Relaxed structures from a DFT study of Zr(OiPr)4 adsorbed on α-cristobalite SiO2(101) with 4.9 single silanols per nm²

They can include metastable forms and reference structures, such as a clean host or a free molecule. Learned potentials proposed many of the starting structures, and made any amorphous part.

A slab (C12H44O68Si32Zr), relaxed in r2SCAN+rVV10 with the first 40 atoms held:
157
Lattice="12.8567 0 0 -2.0524 12.6918 0 0 0 32" pbc="T T F"
H 7.08 2.814 5
H 3.353 5.987 5
H -0.375 9.16 5
H 8.755 12.333 5
H 1.73 0.184 5.474
H 10.859 3.357 5.474
H 7.132 6.53 5.474
H 3.405 9.703 5.474
O 5.86 1.102 6.332
O 2.133 4.275 6.332
O 11.262 7.448 6.332
O 7.535 10.621 6.332
Si 6.589 2.542 6.355
Si 2.862 5.715 6.355
Si -0.866 8.888 6.355
Si 8.264 12.061 6.355
Si 2.254 0.294 6.843
O 9.267 0.518 6.773
Si 11.383 3.467 6.843
O 5.539 3.691 6.773
Si 7.656 6.64 6.843
O 1.812 6.864 6.773
Si 3.929 9.813 6.843
O 10.941 10.037 6.773
O 0 2.816 6.898
O 9.129 5.989 6.898
O 5.402 9.162 6.898
O 1.675 12.335 6.898
Si 5.232 0.017 7.345
O 2.383 1.84 7.29
Si 1.505 3.19 7.345
O 11.512 5.013 7.29
Si 10.634 6.363 7.345
O 7.785 8.186 7.29
Si 6.907 9.536 7.345
O 4.058 11.358 7.29
O 7.806 2.577 7.414
O 4.078 5.75 7.414
O 0.351 8.923 7.414
O 9.48 12.096 7.414
Si 5.38 4.896 7.849
Si 9.106 1.719 7.852
O 10.408 2.675 7.865
O 6.681 5.851 7.862
Si 1.65 8.066 7.853
O 2.954 9.018 7.863
Si 10.775 11.236 7.851
O -0.776 12.189 7.865
O 5.232 0.638 8.832
O 1.533 3.794 8.845
O 10.664 7.009 8.821
O 6.949 10.183 8.819
O 10.534 10.653 9.336
O 8.92 1.153 9.357
O 5.205 4.342 9.354
O 1.457 7.493 9.351
O 9.23 5.318 10.221
O 5.461 8.526 10.207
Si 6.267 9.93 10.249
Si 4.563 0.413 10.284
O 0.074 2.136 10.277
Si 0.879 3.543 10.299
Si 9.998 6.745 10.259
O 1.702 11.707 10.29
O 3.602 1.662 10.617
O -0.132 4.764 10.625
O 8.958 7.931 10.602
O 5.248 11.141 10.569
Si 9.401 1.354 10.891
Si 5.676 4.572 10.884
Si 1.928 7.712 10.886
Si 11.053 10.822 10.861
O -0.339 10.18 11.012
O 10.861 0.728 11.143
O 7.145 3.954 11.143
O 3.403 7.096 11.125
O 9.509 2.915 11.291
O 5.801 6.139 11.268
O 2.052 9.272 11.273
O -1.677 12.382 11.261
O 5.758 0.423 11.378
Si 12.417 1.074 11.396
Si 8.697 4.306 11.375
O 11.155 6.758 11.387
Si 4.941 7.5 11.355
O 7.414 9.928 11.39
Si 1.171 10.631 11.396
O 2.011 3.541 11.456
Si -0.375 5.904 11.749
Si 8.733 9.058 11.745
Si 5.026 12.266 11.707
O 8.339 0.572 11.836
Si 3.389 2.754 11.802
O 4.617 3.813 11.829
O 0.887 6.91 11.833
O 10.01 10.043 11.83
O 8.931 5.014 12.829
O 5.135 8.234 12.806
O 1.262 11.292 12.849
O -0.224 1.721 12.876
H 4.71 10.499 13.061
O 4.813 11.463 13.127
O 3.198 2.067 13.247
H 9.844 4.985 13.153
O -0.735 5.207 13.18
H 6.038 8.229 13.154
O 8.384 8.33 13.163
H 0.642 1.576 13.276
H 6.505 2.662 13.312
H 8.699 7.425 13.275
H -0.306 4.369 13.383
H 1.837 10.942 13.582
H 3.975 1.637 13.662
H 7.711 12.122 13.787
H 2.416 8.07 14.004
H 0.86 8.896 14.211
O 5.714 1.147 14.429
H 8.389 1.427 14.371
C 6.438 2.38 14.37
H 8.958 11.038 14.424
H 6.686 10.032 14.591
H 4.677 3.587 14.741
C 1.706 8.455 14.74
C 8.088 11.642 14.692
H 8.405 3.133 14.834
O 2.837 10.575 14.827
C 7.845 2.199 14.917
H 6.212 4.414 15.041
C 5.687 3.46 15.129
H 1.336 7.615 15.331
C 7.015 10.778 15.332
Zr 4.067 12.099 15.34
H 8.407 12.42 15.39
H 4.304 8.486 15.624
C 2.394 9.475 15.629
O 5.904 11.573 15.692
H 7.812 1.918 15.976
H 5.623 3.194 16.188
H 8.359 9.388 16.29
C 3.582 8.864 16.354
H 1.679 9.862 16.368
C 7.526 10.04 16.558
H 3.266 8.034 16.989
H 6.734 9.432 16.997
H 4.08 9.603 16.988
O 3.477 12.419 17.151
H 7.868 10.757 17.308
H 7.684 0.159 18.614
C 3.499 12.51 18.554
H 1.461 11.818 18.731
H 5.299 0.854 18.824
H 5.16 11.162 18.813
H 2.683 10.545 18.896
C 2.445 11.583 19.14
C 4.893 12.189 19.07
H 2.403 11.681 20.226
H 4.941 12.303 20.154

A slab (C12H44O68Si32Zr), relaxed in r2SCAN+rVV10 with the first 40 atoms held:
157
Lattice="12.8567 0 0 -2.0524 12.6918 0 0 0 32" pbc="T T F"
H 7.08 2.814 5
H 3.353 5.987 5
H -0.375 9.16 5
H 8.755 12.333 5
H 1.73 0.184 5.474
H 10.859 3.357 5.474
H 7.132 6.53 5.474
H 3.405 9.703 5.474
O 5.86 1.102 6.332
O 2.133 4.275 6.332
O 11.262 7.448 6.332
O 7.535 10.621 6.332
Si 6.589 2.542 6.355
Si 2.862 5.715 6.355
Si -0.866 8.888 6.355
Si 8.264 12.061 6.355
Si 2.254 0.294 6.843
O 9.267 0.518 6.773
Si 11.383 3.467 6.843
O 5.539 3.691 6.773
Si 7.656 6.64 6.843
O 1.812 6.864 6.773
Si 3.929 9.813 6.843
O 10.941 10.037 6.773
O 0 2.816 6.898
O 9.129 5.989 6.898
O 5.402 9.162 6.898
O 1.675 12.335 6.898
Si 5.232 0.017 7.345
O 2.383 1.84 7.29
Si 1.505 3.19 7.345
O 11.512 5.013 7.29
Si 10.634 6.363 7.345
O 7.785 8.186 7.29
Si 6.907 9.536 7.345
O 4.058 11.358 7.29
O 7.806 2.577 7.414
O 4.078 5.75 7.414
O 0.351 8.923 7.414
O 9.48 12.096 7.414
Si 5.38 4.896 7.849
Si 10.774 11.236 7.85
Si 9.106 1.719 7.852
O 10.408 2.674 7.865
O 6.682 5.85 7.863
Si 1.649 8.066 7.855
O 2.955 9.017 7.863
O -0.776 12.187 7.866
O 5.236 0.634 8.834
O 1.537 3.793 8.846
O 10.666 7.01 8.821
O 6.953 10.181 8.82
O 10.515 10.653 9.331
O 8.918 1.155 9.358
O 5.203 4.343 9.355
O 1.454 7.499 9.356
O 9.251 5.302 10.219
O 5.476 8.512 10.204
Si 4.574 0.397 10.287
O 0.091 2.123 10.274
Si 0.89 3.533 10.3
Si 10.008 6.734 10.26
Si 6.277 9.918 10.251
O 1.726 11.683 10.288
O 3.605 1.638 10.629
O -0.124 4.75 10.633
O 8.961 7.911 10.612
O 5.256 11.126 10.576
Si 11.051 10.81 10.85
Si 9.409 1.346 10.89
Si 5.683 4.562 10.884
Si 1.932 7.705 10.892
O -0.34 10.162 10.961
O 10.872 0.719 11.127
O 7.156 3.949 11.129
O 3.41 7.09 11.11
O 9.516 2.903 11.301
O 5.803 6.127 11.282
O 2.049 9.261 11.3
O -1.671 12.366 11.262
O 5.77 0.411 11.381
Si 12.427 1.061 11.39
Si 8.707 4.297 11.373
O 11.171 6.753 11.384
Si 4.946 7.492 11.353
O 7.424 9.916 11.391
Si 1.157 10.617 11.385
O 2.025 3.53 11.455
Si 5.038 12.254 11.711
O 8.353 0.559 11.836
Si 3.399 2.738 11.806
O 4.633 3.79 11.829
Si -0.366 5.893 11.754
O 0.901 6.893 11.843
Si 8.741 9.044 11.75
O 10.021 10.027 11.828
O 8.933 5.01 12.827
O 5.133 8.234 12.802
O 1.18 11.276 12.84
O -0.221 1.708 12.871
H 4.744 10.49 13.064
O 4.829 11.455 13.133
H 9.844 4.98 13.155
O -0.734 5.198 13.183
H 6.033 8.22 13.157
O 8.396 8.323 13.172
H 0.64 1.553 13.279
O 3.204 2.061 13.256
H 6.525 2.612 13.309
H 8.699 7.413 13.279
H -0.312 4.356 13.385
H 1.814 10.991 13.556
H 3.979 1.631 13.672
H 7.681 12.052 13.867
O 5.707 1.121 14.443
H 8.384 1.361 14.391
C 6.448 2.342 14.371
H 8.908 10.946 14.507
H 1.871 8.772 14.567
H 6.624 9.958 14.609
H 4.704 3.582 14.716
H 8.425 3.07 14.839
O 2.788 10.581 14.753
C 8.037 11.552 14.77
C 7.849 2.147 14.927
H 6.251 4.388 15.017
C 5.71 3.443 15.113
Zr 4.022 12.059 15.346
C 2.206 9.434 15.379
C 6.946 10.684 15.373
H 8.348 12.314 15.489
H 4.111 8.44 15.566
H 0.279 10.379 15.588
O 5.835 11.48 15.731
H 7.805 1.877 15.989
H 5.633 3.191 16.174
C 3.263 8.712 16.197
C 1.007 9.854 16.209
H 8.255 9.255 16.324
H 2.856 7.801 16.641
C 7.427 9.914 16.591
H 0.52 8.984 16.653
H 6.617 9.309 17.003
H 3.616 9.359 17.007
H 1.327 10.525 17.01
O 3.4 12.368 17.147
H 7.764 10.61 17.362
H 4.216 1.58 18.463
C 3.38 12.49 18.547
H 5.958 1.885 18.567
H 5.521 12.605 18.746
H 4.882 10.961 18.831
C 5.147 1.244 18.922
H 2.562 11.859 18.926
C 4.697 11.996 19.125
H 5.066 1.357 20.005
H 4.689 12.054 20.215

A slab (C12H44O68Si32Zr), relaxed in r2SCAN+rVV10 with the first 40 atoms held:
157
Lattice="12.8567 0 0 -2.0524 12.6918 0 0 0 32" pbc="T T F"
H 7.08 2.814 5
H 3.353 5.987 5
H -0.375 9.16 5
H 8.755 12.333 5
H 1.73 0.184 5.474
H 10.859 3.357 5.474
H 7.132 6.53 5.474
H 3.405 9.703 5.474
O 5.86 1.102 6.332
O 2.133 4.275 6.332
O 11.262 7.448 6.332
O 7.535 10.621 6.332
Si 6.589 2.542 6.355
Si 2.862 5.715 6.355
Si -0.866 8.888 6.355
Si 8.264 12.061 6.355
Si 2.254 0.294 6.843
O 9.267 0.518 6.773
Si 11.383 3.467 6.843
O 5.539 3.691 6.773
Si 7.656 6.64 6.843
O 1.812 6.864 6.773
Si 3.929 9.813 6.843
O 10.941 10.037 6.773
O 0 2.816 6.898
O 9.129 5.989 6.898
O 5.402 9.162 6.898
O 1.675 12.335 6.898
Si 5.232 0.017 7.345
O 2.383 1.84 7.29
Si 1.505 3.19 7.345
O 11.512 5.013 7.29
Si 10.634 6.363 7.345
O 7.785 8.186 7.29
Si 6.907 9.536 7.345
O 4.058 11.358 7.29
O 7.806 2.577 7.414
O 4.078 5.75 7.414
O 0.351 8.923 7.414
O 9.48 12.096 7.414
Si 9.107 1.719 7.847
Si 1.646 8.063 7.849
Si 10.783 11.241 7.846
O 10.407 2.678 7.863
Si 5.378 4.893 7.855
O 6.681 5.847 7.863
O 2.952 9.016 7.865
O -0.775 12.198 7.863
O 5.263 0.643 8.833
O 1.529 3.839 8.821
O 10.653 6.99 8.832
O 6.91 10.165 8.832
O 8.937 1.123 9.336
O 1.401 7.482 9.335
O 10.619 10.667 9.348
O 5.193 4.323 9.356
O 0.046 2.197 10.229
Si 4.6 0.396 10.28
Si 0.851 3.602 10.258
O 9.169 5.397 10.31
Si 9.987 6.791 10.283
O 5.444 8.528 10.267
Si 6.233 9.937 10.281
O 1.756 11.674 10.256
O 3.579 1.609 10.603
O -0.162 4.812 10.6
O 9.008 8.038 10.588
O 5.253 11.172 10.618
Si 9.404 1.373 10.864
Si 5.659 4.539 10.895
Si 1.935 7.668 10.852
Si -1.748 10.91 10.871
O 3.394 7.011 10.994
O 7.125 3.913 11.148
O 10.871 0.754 11.153
O 9.529 2.947 11.19
O 2.074 9.23 11.232
O -0.298 10.274 11.159
O -1.631 12.48 11.225
O 5.773 6.099 11.283
O 5.736 0.404 11.431
Si 12.418 1.146 11.366
O 2.006 3.592 11.391
Si 8.669 4.299 11.399
O 11.153 6.808 11.408
Si 4.904 7.464 11.379
O 7.413 9.96 11.395
Si 1.263 10.614 11.384
Si 3.339 2.74 11.738
Si -0.387 5.931 11.75
Si 8.769 9.167 11.716
O 8.344 0.623 11.819
O 4.599 3.744 11.83
O 0.894 6.911 11.841
O 10.028 10.173 11.825
Si 5.042 12.281 11.788
O -0.199 1.808 12.84
O 4.979 8.177 12.809
O 8.867 4.868 12.906
O 1.508 11.257 12.862
H 0.723 1.801 13.14
O 2.986 2.023 13.163
H 9.776 4.998 13.203
O -0.734 5.207 13.17
O 8.555 8.461 13.177
H 2.403 11.161 13.216
O 4.795 11.614 13.235
H 3.404 1.173 13.339
H -0.378 4.323 13.312
H 7.986 12.089 13.339
H 5.441 7.827 13.608
H 9.342 8.125 13.658
H 5.54 11.165 13.691
H 6.291 5.076 13.996
H 4.622 5.682 14.051
H 9.817 10.828 14.428
C 7.912 11.874 14.411
H -0.859 7.795 14.55
O 7.117 10.69 14.551
H 8.277 0.496 14.731
C 5.452 5.311 14.654
H 9.925 12.539 14.83
H 9.855 1.265 14.945
H -1.062 9.515 14.934
O 6.279 7.541 15.025
C 9.315 11.642 14.955
C 9.287 0.346 15.11
H 5.125 4.39 15.141
C -0.952 8.519 15.364
Zr 7.656 8.938 15.359
O 9.529 8.25 15.462
C 5.882 6.335 15.687
H 7.882 5.576 15.916
H -0.025 8.497 15.942
H 10.912 6.036 16.022
H 9.277 11.407 16.026
H 9.231 0.156 16.185
C 10.711 8.166 16.238
H 5.029 6.587 16.331
C 7.022 5.816 16.547
C 10.834 6.771 16.827
H 6.722 4.91 17.077
H 10.636 8.896 17.058
O 7.421 9.276 17.236
H 7.323 6.56 17.288
H 9.96 6.53 17.433
H 11.726 6.692 17.452
H 5.729 11.003 18.264
H 7.363 11.651 18.477
C 7.245 9.506 18.61
C 6.658 10.892 18.824
H 6.533 8.756 18.985
H 9.289 10.071 18.977
H 8.98 8.335 19.145
C 8.571 9.328 19.333
H 6.453 11.067 19.881
H 8.446 9.455 20.41

A slab (C12H44O68Si32Zr), relaxed in r2SCAN+rVV10 with the first 40 atoms held:
157
Lattice="12.8567 0 0 -2.0524 12.6918 0 0 0 32" pbc="T T F"
H 7.08 2.814 5
H 3.353 5.987 5
H -0.375 9.16 5
H 8.755 12.333 5
H 1.73 0.184 5.474
H 10.859 3.357 5.474
H 7.132 6.53 5.474
H 3.405 9.703 5.474
O 5.86 1.102 6.332
O 2.133 4.275 6.332
O 11.262 7.448 6.332
O 7.535 10.621 6.332
Si 6.589 2.542 6.355
Si 2.862 5.715 6.355
Si -0.866 8.888 6.355
Si 8.264 12.061 6.355
Si 2.254 0.294 6.843
O 9.267 0.518 6.773
Si 11.383 3.467 6.843
O 5.539 3.691 6.773
Si 7.656 6.64 6.843
O 1.812 6.864 6.773
Si 3.929 9.813 6.843
O 10.941 10.037 6.773
O 0 2.816 6.898
O 9.129 5.989 6.898
O 5.402 9.162 6.898
O 1.675 12.335 6.898
Si 5.232 0.017 7.345
O 2.383 1.84 7.29
Si 1.505 3.19 7.345
O 11.512 5.013 7.29
Si 10.634 6.363 7.345
O 7.785 8.186 7.29
Si 6.907 9.536 7.345
O 4.058 11.358 7.29
O 7.806 2.577 7.414
O 4.078 5.75 7.414
O 0.351 8.923 7.414
O 9.48 12.096 7.414
Si 9.107 1.719 7.848
Si 1.643 8.062 7.846
Si 10.783 11.24 7.846
O 10.407 2.677 7.863
Si 5.377 4.893 7.859
O 6.682 5.846 7.863
O 2.951 9.012 7.866
O -0.775 12.198 7.863
O 5.266 0.64 8.835
O 1.54 3.835 8.822
O 10.653 6.987 8.834
O 6.921 10.162 8.835
O 8.934 1.125 9.338
O 1.358 7.477 9.321
O 10.619 10.667 9.348
O 5.197 4.336 9.367
O 0.075 2.166 10.218
O 5.482 8.483 10.233
Si 4.615 0.375 10.284
Si 0.869 3.577 10.257
O 9.203 5.359 10.303
Si 10.008 6.76 10.29
Si 6.25 9.903 10.282
O 1.779 11.649 10.251
O 3.592 1.582 10.62
O -0.156 4.775 10.598
O 9.017 7.989 10.627
O 5.256 11.121 10.641
Si 1.93 7.639 10.824
Si 9.412 1.349 10.867
Si 5.664 4.534 10.909
O 3.392 6.976 10.881
Si -1.737 10.892 10.87
O 10.885 0.736 11.132
O 7.135 3.916 11.149
O -0.284 10.254 11.14
O 9.528 2.917 11.222
O 2.083 9.197 11.22
O -1.62 12.457 11.245
O 5.758 6.088 11.337
Si 4.874 7.449 11.338
O 5.758 0.378 11.428
Si 12.43 1.126 11.359
O 2.023 3.572 11.39
Si 8.683 4.281 11.405
O 11.179 6.777 11.41
O 7.425 9.92 11.405
Si 1.279 10.585 11.374
Si 3.351 2.718 11.748
Si 8.787 9.139 11.734
O 8.366 0.575 11.819
O 4.615 3.72 11.843
Si -0.365 5.894 11.751
O 0.92 6.871 11.834
O 10.045 10.146 11.822
Si 5.053 12.246 11.797
O 4.828 8.198 12.748
O -0.201 1.807 12.829
O 8.887 4.874 12.903
O 1.524 11.224 12.853
H 0.715 1.788 13.143
O 2.99 2.011 13.175
H 9.797 4.966 13.213
O -0.699 5.163 13.169
O 8.577 8.469 13.217
H 2.416 11.123 13.21
H -0.379 4.261 13.282
O 4.796 11.602 13.253
H 8.032 11.95 13.327
H 3.414 1.167 13.363
H 5.336 7.906 13.551
H 9.327 8.026 13.658
H 5.534 11.147 13.716
H 5.159 5.775 14.423
C 7.942 11.771 14.406
H 9.802 10.637 14.494
O 7.092 10.631 14.582
H 8.361 0.471 14.688
H 9.978 12.358 14.822
H 9.971 1.184 14.858
O 6.133 7.512 14.854
H 7.493 5.244 15.039
C 9.326 11.495 14.974
C 9.368 0.296 15.063
C 5.61 6.258 15.301
Zr 7.532 8.829 15.345
H 11.27 6.174 15.412
O 9.343 8.016 15.559
C 6.74 5.386 15.815
H 3.755 7.155 15.937
H -0.954 8.592 15.976
H 9.318 0.152 16.146
H 6.364 4.407 16.117
H 9.802 5.475 16.118
H 9.262 11.309 16.053
C 10.641 6.148 16.304
C 4.536 6.51 16.343
C 10.141 7.544 16.633
H 4.081 5.57 16.661
H 7.207 5.856 16.688
C 11.283 8.517 16.872
H 11.232 5.744 17.129
H 10.898 9.511 17.108
H 4.975 7 17.216
O 7.198 9.069 17.224
H 9.514 7.5 17.536
H -0.945 8.184 17.701
H 5.778 11.238 17.806
H 4.777 9.791 17.989
C 5.594 10.362 18.432
C 6.852 9.513 18.512
H 8.232 11.165 18.526
H 6.647 8.624 19.127
H 8.916 9.646 19.131
C 8.022 10.27 19.118
H 5.286 10.699 19.423
H 7.798 10.579 20.141

A slab (C12H44O68Si32Zr), relaxed in r2SCAN+rVV10 with the first 40 atoms held:
157
Lattice="12.8567 0 0 -2.0524 12.6918 0 0 0 32" pbc="T T F"
H 7.08 2.814 5
H 3.353 5.987 5
H -0.375 9.16 5
H 8.755 12.333 5
H 1.73 0.184 5.474
H 10.859 3.357 5.474
H 7.132 6.53 5.474
H 3.405 9.703 5.474
O 5.86 1.102 6.332
O 2.133 4.275 6.332
O 11.262 7.448 6.332
O 7.535 10.621 6.332
Si 6.589 2.542 6.355
Si 2.862 5.715 6.355
Si -0.866 8.888 6.355
Si 8.264 12.061 6.355
Si 2.254 0.294 6.843
O 9.267 0.518 6.773
Si 11.383 3.467 6.843
O 5.539 3.691 6.773
Si 7.656 6.64 6.843
O 1.812 6.864 6.773
Si 3.929 9.813 6.843
O 10.941 10.037 6.773
O 0 2.816 6.898
O 9.129 5.989 6.898
O 5.402 9.162 6.898
O 1.675 12.335 6.898
Si 5.232 0.017 7.345
O 2.383 1.84 7.29
Si 1.505 3.19 7.345
O 11.512 5.013 7.29
Si 10.634 6.363 7.345
O 7.785 8.186 7.29
Si 6.907 9.536 7.345
O 4.058 11.358 7.29
O 7.806 2.577 7.414
O 4.078 5.75 7.414
O 0.351 8.923 7.414
O 9.48 12.096 7.414
Si 9.106 1.718 7.849
O 10.407 2.675 7.864
Si 5.38 4.896 7.851
O 6.684 5.846 7.864
Si 1.651 8.065 7.854
O 2.951 9.021 7.863
Si 10.779 11.236 7.856
O -0.776 12.194 7.864
O 5.243 0.662 8.819
O 1.52 3.813 8.834
O 10.656 7.017 8.819
O 6.907 10.192 8.818
O 8.917 1.131 9.341
O 5.199 4.342 9.36
O 1.458 7.49 9.352
O 10.595 10.662 9.359
O 9.219 5.323 10.207
O 5.469 8.507 10.202
O 1.722 11.681 10.23
Si 4.562 0.406 10.253
O 0.071 2.151 10.273
Si 0.855 3.569 10.279
Si 9.99 6.746 10.256
Si 6.231 9.936 10.263
O 3.54 1.617 10.577
O -0.162 4.779 10.612
O 8.946 7.922 10.62
O 5.226 11.146 10.624
Si 9.377 1.341 10.878
Si 5.658 4.543 10.896
Si 1.949 7.694 10.886
Si 11.06 10.852 10.902
O 10.846 0.729 11.145
O 3.419 7.087 11.121
O 9.509 2.909 11.238
O 7.14 3.955 11.168
O -0.322 10.258 11.162
O 5.758 6.096 11.342
O 2.05 9.26 11.266
O -1.699 12.414 11.298
O 5.714 0.437 11.379
Si 12.39 1.107 11.399
O 2.016 3.598 11.41
Si 8.703 4.296 11.357
O 11.151 6.776 11.382
Si 4.954 7.535 11.414
O 7.432 9.961 11.353
Si 1.229 10.641 11.382
Si 3.34 2.725 11.741
Si -0.383 5.918 11.745
Si 8.716 9.077 11.728
O 8.311 0.586 11.822
O 4.615 3.72 11.826
O 0.893 6.903 11.831
O 10.011 10.038 11.838
Si 4.982 12.274 11.773
O 8.977 4.985 12.811
O 5.285 8.221 12.795
O 1.474 11.335 12.837
O -0.258 1.779 12.872
H 9.897 4.963 13.115
H 0.645 1.735 13.215
O 3.024 1.995 13.162
O -0.755 5.214 13.169
H 6.357 6.229 13.18
O 8.363 8.336 13.165
H 2.378 11.276 13.185
O 4.634 11.636 13.206
H 3.387 1.111 13.294
H 8.688 7.43 13.273
H -0.337 4.372 13.374
H 7.863 11.826 13.368
H 5.371 11.152 13.686
H 6.488 4.236 13.938
H 3.326 9.382 14.021
H 4.182 5.169 14.1
O 6.614 6.273 14.116
O 6.681 10.486 14.358
C 7.651 11.534 14.407
H 2.594 7.092 14.501
Zr 6.298 8.536 14.624
H 9.348 10.186 14.573
H 8.205 0.389 14.682
C 6.248 4.982 14.702
H 1.286 8.231 14.844
C 4.764 4.97 15.002
H 9.685 11.867 15.007
C 9.126 0.04 15.146
H 9.846 0.862 15.142
C 3.265 9.061 15.072
C 8.939 11.07 15.062
C 2.282 7.907 15.155
H 4.465 3.992 15.385
O 4.553 8.626 15.478
H 1.87 10.617 15.628
H 8.163 4.857 15.668
H 4.522 5.733 15.745
H 3.579 11.051 15.845
C 7.108 4.747 15.917
C 2.85 10.242 15.933
H 8.761 10.83 16.11
H 2.224 7.532 16.18
O 7.361 8.145 16.21
H 6.862 12.459 16.183
H 6.94 3.735 16.288
H 6.853 5.45 16.709
H 2.796 9.939 16.981
H 9.575 8.941 17.422
H 8.229 6.857 17.528
C 7.722 7.833 17.531
H 5.773 7.01 17.994
C 8.701 8.866 18.069
H 8.221 9.845 18.124
C 6.472 7.746 18.394
H 5.964 8.712 18.404
H 9.032 8.589 19.072
H 6.725 7.468 19.419

The free adsorbate (C12H28O4Zr), relaxed in r2SCAN+rVV10:
45
C12H28O4Zr
Zr -0.395 -0.036 -0.058
C -1.696 -3.705 -1.083
C -2.51 -2.427 -0.961
C -3.054 -1.963 -2.303
O -1.716 -1.413 -0.397
H -0.849 -3.542 -1.755
H -2.304 -4.519 -1.482
H -1.308 -4.004 -0.109
H -3.354 -2.607 -0.279
H -3.718 -2.714 -2.736
H -3.61 -1.032 -2.188
H -2.229 -1.788 -2.998
C 0.679 2.652 -2.872
C -0.575 2.638 -2.013
C -0.618 3.808 -1.043
O -0.643 1.43 -1.3
H 0.69 1.793 -3.544
H 0.732 3.564 -3.472
H 1.565 2.602 -2.235
H -1.456 2.688 -2.669
H -0.611 4.76 -1.577
H -1.517 3.759 -0.428
H 0.252 3.774 -0.382
C 3.495 -0.052 -1.145
C 2.743 -1.099 -0.34
C 3.274 -1.221 1.079
O 1.377 -0.774 -0.305
H 3.418 0.921 -0.653
H 4.552 -0.312 -1.232
H 3.073 0.035 -2.147
H 2.842 -2.071 -0.842
H 3.174 -0.264 1.597
H 2.709 -1.972 1.633
H 4.327 -1.509 1.079
C 0.598 0.747 3.841
C -0.747 0.819 3.136
C -1.733 -0.202 3.678
O -0.566 0.619 1.757
H 1.287 1.482 3.423
H 1.033 -0.247 3.709
H 0.489 0.94 4.91
H -1.166 1.826 3.275
H -1.331 -1.21 3.553
H -1.924 -0.035 4.74
H -2.68 -0.141 3.14
